Relaxed crystal structures

GeSiSe4 (I-4), relaxed in r2SCAN:
{"group": "I-4", "cell": {"a": 5.932, "c": 9.324}, "sites": [["Ge", "2a", 0, 0, 0], ["Si", "2c", 0, 0.5, 0.25], ["Se", "8g", 0.2307, 0.2583, 0.1286]]}

GaPSe4 (I-4), relaxed in r2SCAN:
{"group": "I-4", "cell": {"a": 5.882, "c": 9.296}, "sites": [["Ga", "2a", 0, 0, 0], ["P", "2c", 0, 0.5, 0.25], ["Se", "8g", 0.2326, 0.2775, 0.1257]]}

RePN4 (I-4), relaxed in r2SCAN:
{"group": "I-4", "cell": {"a": 5.412, "c": 7.793}, "sites": [["Re", "2a", 0, 0, 0], ["P", "2c", 0, 0.5, 0.25], ["N", "8g", 0.0568, 0.2632, 0.1314]]}

InPS4 (I-4), relaxed in LDA:
{"group": "I-4", "cell": {"a": 5.514, "c": 8.915}, "sites": [["In", "2a", 0, 0, 0], ["P", "2c", 0, 0.5, 0.25], ["S", "8g", 0.2496, 0.309, 0.1285]]}

AgGaI4 (I-4), relaxed in LDA:
{"group": "I-4", "cell": {"a": 6.085, "c": 11.425}, "sites": [["Ag", "2a", 0, 0, 0], ["Ga", "2c", 0, 0.5, 0.25], ["I", "8g", 0.2663, 0.2769, 0.1252]]}

CuGaI4 (I-4), relaxed in LDA:
{"group": "I-4", "cell": {"a": 5.89, "c": 11.306}, "sites": [["Cu", "2a", 0, 0, 0], ["Ga", "2c", 0, 0.5, 0.25], ["I", "8g", 0.2584, 0.254, 0.1211]]}

AuGaI4 (I-4), relaxed in r2SCAN:
{"group": "I-4", "cell": {"a": 6.393, "c": 11.711}, "sites": [["Au", "2a", 0, 0, 0], ["Ga", "2c", 0, 0.5, 0.25], ["I", "8g", 0.2477, 0.2757, 0.1268]]}

HgZnI4 (I-4), relaxed in LDA:
{"group": "I-4", "cell": {"a": 6.021, "c": 11.739}, "sites": [["Hg", "2a", 0, 0, 0], ["Zn", "2c", 0, 0.5, 0.25], ["I", "8g", 0.275, 0.2698, 0.1303]]}

HgZnI4 (I-4), relaxed in r2SCAN:
{"group": "I-4", "cell": {"a": 6.432, "c": 11.916}, "sites": [["Hg", "2a", 0, 0, 0], ["Zn", "2c", 0, 0.5, 0.25], ["I", "8g", 0.2528, 0.2696, 0.1301]]}

HgCdI4 (I-4), relaxed in LDA:
{"group": "I-4", "cell": {"a": 6.075, "c": 12.1}, "sites": [["Hg", "2a", 0, 0, 0], ["Cd", "2c", 0, 0.5, 0.25], ["I", "8g", 0.2883, 0.2518, 0.126]]}

HgCdI4 (I-4), relaxed in r2SCAN:
{"group": "I-4", "cell": {"a": 6.478, "c": 12.411}, "sites": [["Hg", "2a", 0, 0, 0], ["Cd", "2c", 0, 0.5, 0.25], ["I", "8g", 0.2655, 0.251, 0.126]]}

HgCdI4 (P-4m2), relaxed in r2SCAN:
{"group": "P-4m2", "cell": {"a": 4.442, "c": 13.134}, "sites": [["Hg", "1a", 0, 0, 0], ["Cd", "1c", 0.5, 0.5, 0.5], ["I", "2g", 0, 0.5, 0.1341], ["I", "2g", 0, 0.5, 0.6322]]}

HgCdI4 (P2/m), relaxed in r2SCAN:
{"group": "P2/m", "cell": {"a": 7.479, "b": 4.298, "c": 7.177, "beta": 89.68}, "sites": [["Cd", "1a", 0, 0, 0], ["Hg", "1e", 0.5, 0.5, 0], ["I", "2m", 0.3305, 0, 0.2404], ["I", "2n", 0.8373, 0.5, 0.2407]]}

HgCdI4 (P-1), relaxed in r2SCAN:
{"group": "P-1", "cell": {"a": 7.956, "b": 4.29, "c": 7.133, "alpha": 85.42, "beta": 87.03, "gamma": 96.19}, "sites": [["Cd", "1a", 0, 0, 0], ["Hg", "1e", 0.5, 0.5, 0], ["I", "2i", 0.3253, 0.0542, 0.243], ["I", "2i", 0.8492, 0.4563, 0.2447]]}
